Relaxed point defects in LaAl3O6 (C2/c)

Each is one defect in a periodic cell, named by the atoms that it adds and removes. Nearby atoms may have rearranged, and its site needn't be the most stable one. Unless it was free, the lattice is the bulk crystal's, which may come from another functional.

Ti in place of one Al atom (Al23La8O48Ti, charge +1), relaxed in HSE06:
80
Lattice="-10.7848 0 0.0197 -3.0137 8.8877 5.4524 3.0137 8.8877 -5.4524" pbc="T T T"
O -4.403 8.286 -5.057
O -7.13 8.179 -4.46
Al -0.706 8.353 -4.512
Al -8.505 7.175 -4.061
La 2.099 10.44 -4.145
O 0.883 8.185 -3.75
Al -5.555 8.369 -3.663
O -1.757 8.23 -3.035
O -7.352 12.776 -3.042
O -4.939 6.947 -2.856
O 0.431 11.413 -2.842
O -2.803 10.783 -2.612
O -8.271 6.415 -2.546
O -0.558 5.092 -2.351
O -5.901 9.498 -2.337
Al -7.584 5.025 -1.773
Al -2.167 9.411 -1.764
O -3.262 5.166 -1.727
O -8.631 9.634 -1.745
Al -7.636 13.919 -1.685
O -3.25 14.048 -1.739
La -4.631 2.823 -1.354
Al -4.647 6.171 -1.357
La 0.66 7.309 -1.41
Al -4.66 15.022 -1.373
Al -10.011 10.627 -1.333
La -4.514 11.643 -1.239
Al -7.054 9.434 -0.952
O -0.606 9.613 -0.97
O -6.04 14.031 -0.963
Al -1.694 4.983 -0.937
O -6.056 5.22 -0.927
Al -1.683 13.851 -0.944
O -8.762 5.051 -0.363
O -3.294 0.65 -0.325
O -3.291 9.551 -0.34
O -8.75 14.02 -0.293
O -6.428 1.945 -0.121
O -1.028 6.347 -0.075
O -6.411 10.841 -0.132
O -1.03 15.218 -0.089
O -4.307 7.011 0.101
O -9.754 11.459 0.141
O -4.384 15.882 0.09
O -9.761 2.448 0.179
O -2.073 3.803 0.349
O -2.106 12.684 0.341
O -7.408 8.306 0.385
O -4.767 3.756 0.996
Ti -9.17 3.924 1.012
O -10.127 8.179 0.982
Al -3.68 8.388 0.953
O -4.761 12.618 1.037
Al -9.12 12.844 0.986
Al -6.116 2.719 1.375
La -6.042 6.168 1.416
Al -11.516 7.207 1.403
La -11.518 10.546 1.391
Al -6.172 11.635 1.368
La -6.148 14.978 1.376
O -2.122 8.205 1.75
O -7.561 3.655 1.804
Al -3.192 3.931 1.778
Al -8.557 8.358 1.776
O -7.552 12.627 1.763
Al -3.185 12.82 1.805
O -4.826 8.257 2.365
O -10.241 12.756 2.393
O -7.947 6.922 2.574
O -2.51 11.448 2.641
O -5.896 10.788 2.836
O -11.238 6.422 2.905
O -3.576 5.09 3.079
O -8.931 9.487 3.107
Al -5.237 9.414 3.662
O -11.63 9.609 3.737
La -2.286 7.244 4.088
Al -2.255 10.555 4.073
O -3.657 9.59 4.433
Al -10.057 9.408 4.519

Ti in place of one Al atom (Al23La8O48Ti, atomic moments summing to 0.8 μB), relaxed in HSE06:
80
Lattice="-10.7848 0 0.0197 -3.0137 8.8877 5.4524 3.0137 8.8877 -5.4524" pbc="T T T"
Al -0.724 8.336 -4.473
O -7.147 8.258 -4.417
La 2.147 10.508 -4.156
Al -8.516 7.221 -4.061
O 0.839 8.135 -3.673
Al -5.565 8.398 -3.638
O -1.877 8.271 -3.095
O 0.391 11.376 -2.886
O -7.356 12.514 -2.888
O -4.921 6.986 -2.849
O -8.147 6.423 -2.597
O -2.834 10.813 -2.558
O -0.444 5.018 -2.329
O -5.886 9.521 -2.302
O -0.457 13.956 -2.312
Al -7.514 5.008 -1.814
O -3.167 5.216 -1.798
Al -2.194 9.399 -1.764
O -8.629 9.637 -1.759
O -3.182 14.143 -1.772
Al -7.619 13.798 -1.695
Al -4.573 6.164 -1.382
Al 0.75 10.604 -1.395
Al -4.62 15.043 -1.379
La -4.584 2.825 -1.278
La -9.918 7.261 -1.278
La -4.608 11.673 -1.287
Al -1.625 4.971 -0.967
O -5.936 5.126 -1.036
O -0.611 9.577 -0.992
Al -1.643 13.899 -0.953
O -5.998 14.018 -1.023
Al -7.074 9.453 -0.943
O -8.57 5.184 -0.367
O -3.297 0.603 -0.316
O -3.281 9.498 -0.316
O -8.648 14 -0.227
O -6.42 1.957 -0.056
O -0.953 6.331 -0.101
O -6.41 10.799 -0.057
O -0.984 15.274 -0.103
O -10.055 2.694 -0.02
O -4.334 6.965 0.113
O -9.762 11.447 0.095
O -4.393 15.857 0.117
O -2.127 3.843 0.336
O -7.528 8.291 0.342
O -2.094 12.741 0.326
O -7.506 17.185 0.346
O -4.778 3.791 1.045
Ti -9.214 4.021 1.019
Al -3.706 8.346 0.975
O -4.788 12.656 1.023
Al -9.108 12.787 0.996
O -10.179 8.201 1.068
La -6.176 6.121 1.317
La -0.762 10.519 1.329
La -6.211 14.972 1.304
Al -6.141 2.771 1.433
Al -11.533 7.145 1.415
Al -6.146 11.625 1.423
Al -3.19 3.949 1.799
O -2.154 8.111 1.795
Al -8.593 8.398 1.814
O -7.561 12.57 1.816
Al -3.187 12.806 1.762
O -7.519 3.767 1.864
O -4.917 8.263 2.313
O -10.278 12.711 2.354
O -2.633 11.313 2.478
O -7.946 6.993 2.608
O -11.237 6.293 2.879
O -5.844 10.812 2.902
O -8.947 9.543 3.132
Al -5.244 9.367 3.667
O -11.658 9.703 3.744
Al -2.351 10.593 4.008
La -12.964 7.257 4.175
O -3.654 9.503 4.414
Al -10.092 9.481 4.53

Ti in place of one Al atom (Al23La8O48Ti, charge -1), loosely relaxed in HSE06:
80
Lattice="-10.7848 0 0.0197 -3.0137 8.8877 5.4524 3.0137 8.8877 -5.4524" pbc="T T T"
Al -0.689 8.331 -4.488
O -7.079 8.205 -4.377
La 2.045 10.595 -4.156
Al -8.484 7.233 -4.057
O 0.871 8.16 -3.685
Al -5.487 8.378 -3.625
O -1.786 8.233 -3.056
O -7.445 12.532 -2.971
O -4.714 7.009 -2.824
O 0.315 11.373 -2.782
O -8.187 6.385 -2.602
O -2.905 10.734 -2.603
O -0.522 5.163 -2.518
O -0.451 14.014 -2.299
O -5.86 9.447 -2.246
Al -7.471 4.982 -1.85
O -8.629 9.622 -1.782
O -3.204 14.151 -1.828
O -3.064 5.135 -1.685
Al -2.2 9.388 -1.748
Al -7.628 13.795 -1.704
La 0.715 7.158 -1.406
Al -4.646 15.027 -1.391
Al -4.457 6.163 -1.342
Al -10.036 10.547 -1.313
La -4.674 11.617 -1.329
La -4.412 2.954 -1.155
O -5.873 5.151 -1.101
O -6.005 13.985 -1.006
Al -1.653 14.003 -0.982
Al -1.433 4.674 -0.88
Al -7.091 9.411 -0.942
O -0.633 9.547 -0.947
O -0.046 3.429 -0.422
O -8.506 5.021 -0.41
O -3.242 0.62 -0.297
O -3.309 9.453 -0.323
O -8.682 13.915 -0.267
O -1.003 15.408 -0.16
O -6.257 1.938 -0.113
O -0.915 6.123 -0.035
O -6.456 10.773 -0.046
O -4.358 15.857 0.095
O -4.338 6.929 0.187
O -9.669 11.321 0.173
O -2.051 12.838 0.281
O -7.499 17.226 0.317
O -2.424 3.701 0.372
O -7.484 8.255 0.353
Ti -9.346 3.901 0.891
O -10.152 8.066 0.932
Al -3.665 8.321 1.002
O -4.75 12.578 0.986
Al -9.048 12.736 0.99
O -4.932 3.854 1.167
La -6.274 6.065 1.252
Al -6.246 2.729 1.41
Al -11.5 7.06 1.401
Al -6.134 11.59 1.426
La -5.99 14.875 1.444
La -11.44 10.46 1.485
Al -3.134 12.843 1.686
O -7.672 3.651 1.827
O -2.068 8.117 1.763
Al -8.631 8.349 1.756
O -7.5 12.594 1.843
Al -3.325 3.929 1.896
O -10.239 12.706 2.318
O -4.778 8.312 2.403
O -2.539 11.405 2.468
O -7.951 7.012 2.619
O -11.207 6.349 2.938
O -5.797 10.837 2.929
O -9.159 9.505 2.99
Al -5.146 9.425 3.713
O -11.711 9.89 3.867
Al -2.359 10.923 4.132
La -12.923 7.402 4.19
Al -10.106 9.536 4.521
O -3.579 9.675 4.502

Ti in place of one Al atom (Al23La8O48Ti, charge -2, atomic moments summing to 0.8 μB), loosely relaxed in HSE06:
80
Lattice="-10.7848 0 0.0197 -3.0137 8.8877 5.4524 3.0137 8.8877 -5.4524" pbc="T T T"
Al -0.683 8.37 -4.497
O -7.081 8.143 -4.385
Al 2.26 7.216 -4.14
La 2.188 10.62 -4.102
O 0.858 8.145 -3.679
Al -5.497 8.353 -3.642
O -1.815 8.288 -3.09
O -4.713 7.015 -2.799
O 0.352 11.367 -2.777
O -7.355 12.393 -2.803
O -8.224 6.281 -2.723
O -0.6 5.179 -2.575
O -2.988 10.74 -2.561
O -5.919 9.417 -2.26
O -0.484 13.978 -2.303
Al -7.49 4.943 -1.883
O -3.247 14.087 -1.808
O -3.093 5.142 -1.669
Al -2.244 9.389 -1.736
O -8.663 9.531 -1.733
Al -7.645 13.75 -1.675
La -10.004 7.137 -1.381
La -4.859 11.649 -1.447
Al -4.652 15.024 -1.378
Al -4.489 6.15 -1.321
Al -10.045 10.52 -1.313
Al -9.961 2.06 -1.172
La -4.406 2.911 -1.156
O -5.891 5.112 -1.132
O -6.023 14.003 -0.969
Al -1.674 13.995 -0.989
Al -1.46 4.691 -0.885
Al -7.109 9.367 -0.918
O -0.675 9.573 -0.943
O -0.092 3.53 -0.431
O -8.484 5.187 -0.425
O -3.22 0.646 -0.305
O -3.34 9.375 -0.324
O -8.717 13.886 -0.259
O -1.068 15.47 -0.249
O -6.222 1.845 -0.089
O -0.932 6.172 -0.091
O -6.472 10.713 -0.006
O -4.349 15.89 0.08
O -4.418 6.887 0.227
O -9.65 11.277 0.178
O -1.972 12.87 0.335
O -7.496 17.175 0.314
O -2.438 3.73 0.381
O -7.491 8.195 0.357
Ti -9.33 3.849 0.776
O -4.697 12.519 0.928
O -10.162 8.073 0.964
Al -3.7 8.279 1.014
Al -9.026 12.691 0.995
O -4.937 3.794 1.162
La -6.38 5.948 1.204
Al -6.246 2.676 1.406
Al -11.511 7.046 1.382
Al -6.084 11.571 1.43
La -11.477 10.47 1.476
La -5.931 14.882 1.497
O -7.64 3.678 1.74
O -2.091 8.067 1.748
Al -3.109 12.823 1.696
Al -8.624 8.32 1.768
O -7.461 12.575 1.826
Al -3.331 3.899 1.897
O -10.2 12.625 2.338
O -4.741 8.36 2.447
O -8 6.936 2.601
O -2.448 11.466 2.574
O -11.232 6.251 2.882
O -9.052 9.474 3.025
O -5.714 10.889 2.959
Al -5.065 9.477 3.754
O -11.668 9.727 3.775
La -12.923 7.413 4.159
Al -10.08 9.472 4.51
O -3.505 9.719 4.542

Ti in place of one Al atom (Al23La8O48Ti, charge -3), loosely relaxed in HSE06:
80
Lattice="-10.7848 0 0.0197 -3.0137 8.8877 5.4524 3.0137 8.8877 -5.4524" pbc="T T T"
Al -0.654 8.387 -4.48
O -7.123 8.04 -4.32
Al 2.232 7.072 -4.105
La -8.447 10.595 -4.085
O 0.871 8.079 -3.665
Al -5.528 8.335 -3.643
O -1.808 8.346 -3.088
O -4.739 7.008 -2.795
O 0.429 11.348 -2.835
O -7.258 12.384 -2.763
O -8.377 6.053 -2.715
O -0.678 5.135 -2.592
O -3.033 10.782 -2.524
O -5.976 9.413 -2.275
O -0.48 13.917 -2.307
Al -7.667 4.704 -1.755
O -3.26 14.086 -1.794
O -3.147 5.156 -1.656
Al -2.265 9.422 -1.724
O -8.674 9.494 -1.719
Al -7.628 13.77 -1.69
La -4.985 11.711 -1.552
Al 0.75 10.535 -1.363
Al -4.586 6.112 -1.325
La -9.959 7.174 -1.345
Al -4.638 15.054 -1.343
Al -9.843 2.103 -1.181
La -4.429 2.896 -1.178
O -5.981 5.056 -1.121
O -6.023 14.045 -0.956
Al -1.671 13.963 -1.002
Al -1.477 4.715 -0.892
Al -7.122 9.371 -0.894
O -0.693 9.652 -0.943
O -0.071 3.588 -0.406
O -3.17 0.641 -0.3
O -3.356 9.316 -0.336
O -8.705 13.914 -0.278
O -1.062 15.436 -0.265
O -8.493 5.532 -0.216
O -0.943 6.218 -0.12
O -6.148 1.751 -0.026
O -6.479 10.728 -0.019
O -9.598 11.307 0.122
O -4.336 15.901 0.119
O -4.487 6.878 0.215
O -2.429 3.742 0.339
O -1.952 12.857 0.344
O -7.552 17.154 0.295
O -7.492 8.253 0.414
Ti -9.203 3.881 0.557
O -4.684 12.512 0.867
O -10.184 8.132 1.005
Al -3.723 8.25 1.01
Al -8.996 12.712 0.975
O -4.9 3.767 1.146
La -6.435 5.97 1.2
Al -6.215 2.673 1.409
Al -11.525 7.068 1.375
Al -6.056 11.576 1.412
La -11.44 10.539 1.465
La -5.917 14.882 1.535
O -7.589 3.728 1.652
Al -3.121 12.795 1.684
O -2.136 8.019 1.76
Al -8.633 8.355 1.804
O -7.424 12.597 1.797
Al -3.294 3.875 1.864
O -10.161 12.578 2.296
O -4.745 8.381 2.453
O -2.492 11.419 2.552
O -7.999 6.991 2.658
O -11.232 6.247 2.856
O -5.695 10.911 2.954
O -9.013 9.527 3.055
O -11.644 9.678 3.719
Al -5.019 9.51 3.76
La -12.908 7.431 4.181
Al -10.084 9.476 4.521
O -3.451 9.751 4.544

Mo in place of one Al atom (Al23La8MoO48, charge +3), loosely relaxed in r2SCAN:
80
Lattice="-10.7848 0 0.0197 -3.0137 8.8877 5.4524 3.0137 8.8877 -5.4524" pbc="T T T"
O -4.377 8.233 -5.029
O -7.166 8.15 -4.471
Al -0.73 8.314 -4.544
La 1.908 10.315 -4.232
Al -8.517 7.114 -4.062
O 0.859 8.131 -3.782
Al -5.572 8.315 -3.674
O -1.737 8.199 -3.029
O -5.027 6.846 -2.876
O 0.467 11.478 -2.809
O -2.748 10.783 -2.616
O -8.341 6.367 -2.526
O -0.594 5.145 -2.357
O -5.858 9.464 -2.353
Al -7.513 5.045 -1.838
Al -2.138 9.399 -1.772
O -8.619 9.622 -1.789
O -3.306 5.123 -1.679
O -3.303 13.965 -1.744
Al -7.664 14.047 -1.607
La -4.732 2.822 -1.458
La 0.57 7.372 -1.448
Al -4.706 14.975 -1.404
Al -4.678 6.162 -1.341
Al -9.963 10.644 -1.327
La -4.411 11.595 -1.131
Al -7.033 9.417 -0.981
O -0.575 9.628 -1.001
Al -1.714 13.807 -0.961
Al -1.714 4.993 -0.926
O -6.071 13.982 -0.941
O -6.108 5.247 -0.841
O -3.24 0.671 -0.277
O -8.818 4.98 -0.343
O -3.244 9.576 -0.337
O -8.847 14.046 -0.321
O -6.406 10.849 -0.174
O -6.501 1.935 -0.128
O -1.061 6.369 -0.062
O -1.079 15.164 -0.085
O -4.411 15.888 0.019
O -4.272 7.044 0.074
O -9.721 2.379 0.236
O -9.709 11.442 0.161
O -2.123 12.63 0.327
O -1.98 3.803 0.379
O -7.373 8.304 0.385
O -4.727 3.72 0.938
Al -3.657 8.411 0.939
Mo -9.131 3.867 0.998
O -10.123 8.202 0.963
Al -9.101 12.859 0.961
O -4.738 12.583 1.082
Al -6.013 2.643 1.346
Al -6.183 11.627 1.337
Al -11.515 7.247 1.402
La -11.499 10.545 1.379
La -6.117 14.959 1.431
La -5.935 6.218 1.484
O -2.109 8.267 1.748
O -7.521 12.679 1.702
O -7.56 3.587 1.774
Al -3.168 3.953 1.752
Al -8.544 8.317 1.755
Al -3.165 12.85 1.83
O -10.294 4.116 2.296
O -4.797 8.251 2.373
O -10.151 12.73 2.42
O -8.012 6.793 2.494
O -2.401 11.57 2.732
O -5.97 10.753 2.802
O -11.253 6.479 2.915
O -3.654 5.131 3.016
O -8.887 9.405 3.142
Al -5.264 9.423 3.641
O -11.613 9.578 3.76
Al -2.233 10.511 4.04
La -2.378 7.245 4.053
O -3.663 9.618 4.377
Al -10.041 9.333 4.531

Mo in place of one Al atom (Al23La8MoO48, charge +1), loosely relaxed in r2SCAN:
80
Lattice="-10.7848 0 0.0197 -3.0137 8.8877 5.4524 3.0137 8.8877 -5.4524" pbc="T T T"
Al -0.733 8.282 -4.479
O -7.164 8.267 -4.384
La 1.965 10.378 -4.263
Al -8.488 7.173 -4.02
O 0.842 8.093 -3.689
Al -5.553 8.411 -3.647
O -1.854 8.225 -3.081
O -7.304 12.519 -2.96
O -4.954 6.955 -2.892
O 0.385 11.402 -2.886
O -2.789 10.796 -2.568
O -8.17 6.405 -2.524
O -0.427 5.025 -2.331
O -5.812 9.51 -2.28
Al -7.48 4.966 -1.847
O -3.175 5.209 -1.824
Al -2.158 9.379 -1.769
O -8.601 9.65 -1.832
O -3.158 14.123 -1.807
Al -7.587 13.806 -1.701
Al -4.572 6.179 -1.409
Al -10 10.604 -1.393
Al -4.603 15.015 -1.411
La -10.004 7.275 -1.305
La -4.519 2.882 -1.245
La -4.505 11.62 -1.191
O -5.962 13.962 -1.071
Al -1.636 4.954 -0.987
O -5.937 5.141 -1.031
Al -7.058 9.447 -0.978
O -0.562 9.549 -1.023
Al -1.624 13.893 -0.964
O -8.564 4.936 -0.391
O -3.232 0.588 -0.276
O -3.217 9.52 -0.299
O -8.602 13.979 -0.236
O -6.36 1.958 -0.054
O -10.31 2.833 -0.136
O -1.012 6.322 -0.102
O -6.416 10.803 -0.071
O -0.944 15.229 -0.066
O -4.277 6.988 0.073
O -9.721 11.426 0.08
O -4.386 15.824 0.091
O -2.218 3.808 0.283
O -7.528 8.284 0.308
O -2.124 12.719 0.285
O -7.514 17.19 0.319
Mo -9.204 3.849 0.986
O -10.175 8.164 1.043
Al -3.658 8.349 0.971
O -4.8 12.65 1.049
Al -9.085 12.769 0.982
O -4.808 3.85 1.09
La -6.102 6.187 1.325
La -6.23 14.938 1.272
Al -6.115 2.76 1.439
Al -11.53 7.121 1.413
La -11.505 10.498 1.362
Al -6.16 11.605 1.424
Al -3.198 3.98 1.799
O -2.122 8.125 1.821
Al -8.589 8.396 1.788
O -7.558 12.564 1.831
Al -3.184 12.815 1.751
O -7.54 3.751 1.866
O -4.908 8.239 2.281
O -10.286 12.708 2.306
O -2.655 11.296 2.426
O -7.906 7.02 2.606
O -11.231 6.265 2.869
O -5.843 10.781 2.898
O -3.439 5.108 3.137
O -8.978 9.549 3.09
Al -5.253 9.326 3.638
O -11.659 9.793 3.798
Al -2.397 10.597 3.958
La -12.931 7.255 4.201
O -3.648 9.456 4.365
Al -10.073 9.504 4.521

Mo in place of one Al atom (Al23La8MoO48, charge -1, atomic moments summing to 1.8 μB), loosely relaxed in r2SCAN:
80
Lattice="-10.7848 0 0.0197 -3.0137 8.8877 5.4524 3.0137 8.8877 -5.4524" pbc="T T T"
Al -0.695 8.331 -4.511
O -7.064 8.216 -4.38
La 2.006 10.603 -4.17
Al -8.471 7.251 -4.06
O 0.87 8.17 -3.721
Al -5.472 8.377 -3.634
O -1.756 8.211 -3.042
O -7.549 12.441 -2.935
O -4.736 6.988 -2.839
O 0.282 11.394 -2.739
O -0.58 5.194 -2.554
O -8.193 6.388 -2.606
O -2.876 10.706 -2.63
O -5.818 9.443 -2.247
Al -7.463 4.973 -1.894
O -8.618 9.585 -1.79
O -3.218 14.114 -1.77
O -3.115 5.114 -1.699
Al -2.169 9.383 -1.749
Al -7.654 13.764 -1.711
La 0.639 7.158 -1.47
Al -4.672 15.002 -1.394
Al -4.486 6.167 -1.346
Al -10.009 10.527 -1.311
La -4.612 11.596 -1.299
La -4.425 2.938 -1.164
O -5.919 5.198 -1.052
Al -7.07 9.396 -0.958
O -6.022 13.945 -1.031
Al -1.649 14.003 -0.959
Al -1.501 4.684 -0.887
O -0.609 9.525 -0.941
O -8.6 4.788 -0.582
O -0.204 3.44 -0.469
O -3.254 0.623 -0.317
O -3.275 9.501 -0.314
O -8.721 13.906 -0.293
O -1.001 15.417 -0.159
O -6.286 1.929 -0.119
O -1.021 6.162 -0.071
O -6.455 10.78 -0.072
O -4.372 15.861 0.074
O -4.257 6.962 0.156
O -9.622 11.281 0.18
O -2.017 12.827 0.301
O -7.466 17.203 0.32
O -2.494 3.713 0.376
O -7.418 8.252 0.365
Mo -9.368 3.79 0.874
O -10.112 7.998 0.898
Al -3.618 8.35 0.997
O -4.722 12.545 0.987
Al -9.027 12.722 0.968
O -4.965 3.859 1.175
Al -6.252 2.718 1.405
La -6.12 6.134 1.36
Al -11.493 7.046 1.381
Al -6.127 11.576 1.41
La -5.981 14.858 1.44
La -11.422 10.464 1.509
Al -8.604 8.326 1.73
Al -3.117 12.847 1.699
O -2.027 8.151 1.759
O -7.475 12.607 1.812
O -7.652 3.663 1.866
Al -3.36 3.925 1.907
O -10.194 12.692 2.301
O -4.758 8.286 2.391
O -2.487 11.444 2.509
O -7.92 7.003 2.618
O -11.205 6.314 2.907
O -5.798 10.812 2.907
O -9.163 9.477 2.969
O -3.53 5.173 3.112
Al -5.134 9.416 3.706
O -11.706 9.856 3.881
La -12.908 7.422 4.187
Al -2.328 10.95 4.182
Al -10.094 9.504 4.51
O -3.564 9.668 4.477

Mo in place of one Al atom (Al23La8MoO48, charge -3), loosely relaxed in r2SCAN:
80
Lattice="-10.7848 0 0.0197 -3.0137 8.8877 5.4524 3.0137 8.8877 -5.4524" pbc="T T T"
Al -0.65 8.367 -4.522
O -7.068 8.126 -4.31
O -5.586 10.593 -4.229
Al -8.438 7.071 -4.018
La -8.122 10.465 -3.925
O 0.923 8.054 -3.786
Al -5.488 8.78 -3.739
O 0.523 11.246 -3.077
O -1.669 8.366 -3.034
O -4.7 7.412 -2.838
O -3.098 10.72 -2.632
O -0.66 5.059 -2.489
O -8.382 6.164 -2.531
O -7.441 12.222 -2.44
O -0.436 13.759 -2.339
O -6.187 9.389 -2.135
O -3.348 5.317 -1.875
Al -7.62 4.73 -1.776
Al -2.283 9.459 -1.746
La -5.166 11.564 -1.672
Al -7.667 13.784 -1.7
O -3.103 14.213 -1.732
O -8.804 9.452 -1.585
La 0.543 7.304 -1.494
Al 0.714 10.649 -1.475
Al -4.665 6.404 -1.426
La -4.465 3.006 -1.28
Al -4.585 15.013 -1.328
Al -1.779 5.079 -1.081
O -6.019 5.308 -1.149
O -6.026 14.047 -1.085
O -0.726 9.801 -0.981
Al -1.546 13.903 -0.963
Al -7.247 9.281 -0.765
O -1.393 6.602 -0.32
O -3.332 9.446 -0.313
O -6.218 1.892 -0.2
O -8.573 14.126 -0.163
O -0.807 15.287 -0.171
O -9.736 11.558 -0.044
O -6.524 10.588 0.117
O -7.511 17.113 0.118
O -2.281 3.952 0.185
O -9.963 5.238 0.225
O -4.398 6.994 0.175
O -4.417 15.86 0.164
Mo -9.007 3.81 0.359
O -7.567 8.024 0.396
O -1.931 12.848 0.407
O -4.737 12.569 0.782
O -10.255 8.078 0.939
Al -9.02 12.79 0.932
O -4.808 3.683 1.049
Al -3.695 8.368 1.025
La -6.339 15.013 1.224
Al -6.25 2.683 1.335
Al -0.843 7.042 1.269
La -6.188 6.046 1.356
La -11.503 10.582 1.368
Al -6.043 11.601 1.396
Al -3.217 12.799 1.65
Al -3.181 3.829 1.728
O -7.441 3.942 1.655
O -7.454 12.599 1.719
O -2.132 8.112 1.827
Al -8.704 8.225 1.77
O -10.128 12.631 2.295
O -4.808 8.409 2.427
O -2.656 11.34 2.438
O -7.956 6.966 2.682
O -11.344 6.16 2.755
O -9.086 9.501 2.917
O -5.677 11.001 2.97
O -11.675 9.814 3.723
Al -5.083 9.542 3.758
Al -13.003 10.976 4.124
La -12.8 7.488 4.225
Al -10.077 9.518 4.408
O -3.505 9.762 4.557
O -6.314 9.48 5.054

Mo in place of one Al atom (Al23La8MoO48, charge -2, atomic moments summing to 2.7 μB), loosely relaxed in r2SCAN:
80
Lattice="-10.7848 0 0.0197 -3.0137 8.8877 5.4524 3.0137 8.8877 -5.4524" pbc="T T T"
Al -0.688 8.379 -4.471
O -7.07 8.245 -4.402
Al -8.48 7.277 -4.099
La 2.137 10.649 -4.141
O 0.861 8.144 -3.676
Al -5.483 8.365 -3.64
O -1.822 8.306 -3.075
O -4.728 6.995 -2.826
O 0.359 11.397 -2.763
O -8.101 6.378 -2.699
O -7.321 12.296 -2.656
O -0.607 5.188 -2.621
O -3.021 10.747 -2.591
O -5.893 9.401 -2.24
Al -7.453 4.96 -1.917
O -8.657 9.51 -1.756
O -3.196 14.17 -1.764
O -3.108 5.118 -1.691
Al -2.247 9.425 -1.737
Al -7.628 13.746 -1.657
La -4.922 11.65 -1.482
La -9.984 7.09 -1.387
Al -4.638 15.052 -1.359
Al -4.492 6.15 -1.339
Al -10.021 10.512 -1.324
La -4.397 2.925 -1.139
O -5.897 5.133 -1.087
O -6.014 14.04 -0.964
Al -1.633 14.024 -0.963
Al -1.479 4.687 -0.923
Al -7.114 9.333 -0.927
O -0.674 9.604 -0.947
O -0.211 3.43 -0.567
O -8.62 5.011 -0.617
O -3.236 0.646 -0.3
O -3.326 9.432 -0.308
O -8.702 13.915 -0.246
O -1.012 15.479 -0.21
O -6.288 1.941 -0.098
O -0.972 6.17 -0.123
O -6.491 10.67 0.011
O -4.341 15.903 0.105
O -4.33 6.906 0.19
O -9.609 11.274 0.162
O -7.508 8.153 0.342
O -1.942 12.88 0.334
O -7.49 17.213 0.304
O -2.435 3.764 0.396
Mo -9.404 3.822 0.825
O -4.713 12.512 0.896
O -10.168 8.043 0.95
Al -3.677 8.309 1.005
Al -9.008 12.693 0.985
O -4.907 3.824 1.188
La -6.254 6.041 1.307
Al -6.258 2.762 1.414
Al -11.526 7.02 1.364
Al -6.085 11.549 1.423
La -11.455 10.466 1.451
La -5.932 14.873 1.478
Al -3.126 12.824 1.648
O -7.571 3.85 1.796
O -2.081 8.079 1.762
Al -8.637 8.325 1.759
O -7.448 12.573 1.82
Al -3.31 3.934 1.914
O -10.189 12.64 2.311
O -4.806 8.306 2.398
O -2.512 11.413 2.468
O -7.964 7.001 2.639
O -11.228 6.209 2.854
O -9.102 9.497 3.005
O -5.721 10.861 2.951
O -3.475 5.145 3.151
Al -5.11 9.424 3.73
O -11.691 9.829 3.814
La -12.881 7.413 4.174
Al -2.312 10.934 4.154
Al -10.095 9.529 4.509
O -3.533 9.644 4.484

Mo in place of one Al atom (Al23La8MoO48, atomic moments summing to 0.9 μB), loosely relaxed in r2SCAN:
80
Lattice="-10.7848 0 0.0197 -3.0137 8.8877 5.4524 3.0137 8.8877 -5.4524" pbc="T T T"
Al -0.701 8.329 -4.51
O -7.076 8.159 -4.324
La 1.939 10.5 -4.21
Al -8.46 7.168 -3.978
O 0.893 8.163 -3.771
Al -5.469 8.381 -3.616
O -1.683 8.209 -2.982
O -7.432 12.578 -2.993
O -4.715 7.003 -2.826
O 0.32 11.411 -2.768
O -2.859 10.72 -2.652
O -0.56 5.135 -2.52
O -8.307 6.366 -2.451
O -5.82 9.462 -2.25
Al -7.45 4.949 -1.891
O -8.628 9.614 -1.82
O -3.184 14.177 -1.779
O -3.108 5.105 -1.688
Al -2.172 9.421 -1.742
Al -7.602 13.839 -1.691
La 0.466 7.267 -1.517
Al -4.649 15.037 -1.392
Al -4.471 6.176 -1.335
Al -9.999 10.576 -1.315
La -4.582 11.602 -1.275
La -4.428 2.954 -1.173
O -5.934 5.242 -1.042
Al -7.08 9.419 -0.969
O -5.984 13.968 -1.022
Al -1.632 13.969 -0.959
Al -1.481 4.657 -0.89
O -0.61 9.589 -0.936
O -8.479 4.289 -0.626
O -0.139 3.346 -0.444
O -3.255 0.631 -0.303
O -3.275 9.514 -0.318
O -8.679 13.952 -0.292
O -6.288 1.957 -0.115
O -6.489 10.834 -0.116
O -0.937 15.298 -0.069
O -0.995 6.111 -0.028
O -4.384 15.866 0.1
O -4.204 6.961 0.163
O -9.607 11.319 0.168
O -2.08 12.767 0.252
O -7.495 17.232 0.321
O -2.454 3.668 0.355
O -7.416 8.301 0.378
Mo -9.359 3.759 0.893
O -10.122 8.019 0.866
Al -9.021 12.759 0.949
Al -3.593 8.363 0.997
O -4.77 12.565 0.998
O -4.943 3.89 1.165
Al -6.244 2.762 1.404
La -6.07 6.212 1.387
Al -11.483 7.056 1.394
Al -6.164 11.572 1.395
La -6.008 14.835 1.437
La -11.396 10.479 1.509
Al -8.622 8.354 1.723
Al -3.151 12.825 1.671
O -2.014 8.165 1.777
O -7.49 12.623 1.82
O -7.653 3.68 1.903
Al -3.331 3.945 1.882
O -10.217 12.756 2.238
O -4.774 8.264 2.369
O -2.585 11.364 2.417
O -7.911 7.062 2.637
O -11.168 6.371 2.933
O -5.845 10.775 2.88
O -9.24 9.504 2.951
O -3.493 5.171 3.119
Al -5.189 9.382 3.676
O -11.743 9.935 3.933
Al -2.442 10.877 4.058
La -12.909 7.366 4.225
Al -10.124 9.541 4.523
O -3.613 9.603 4.458
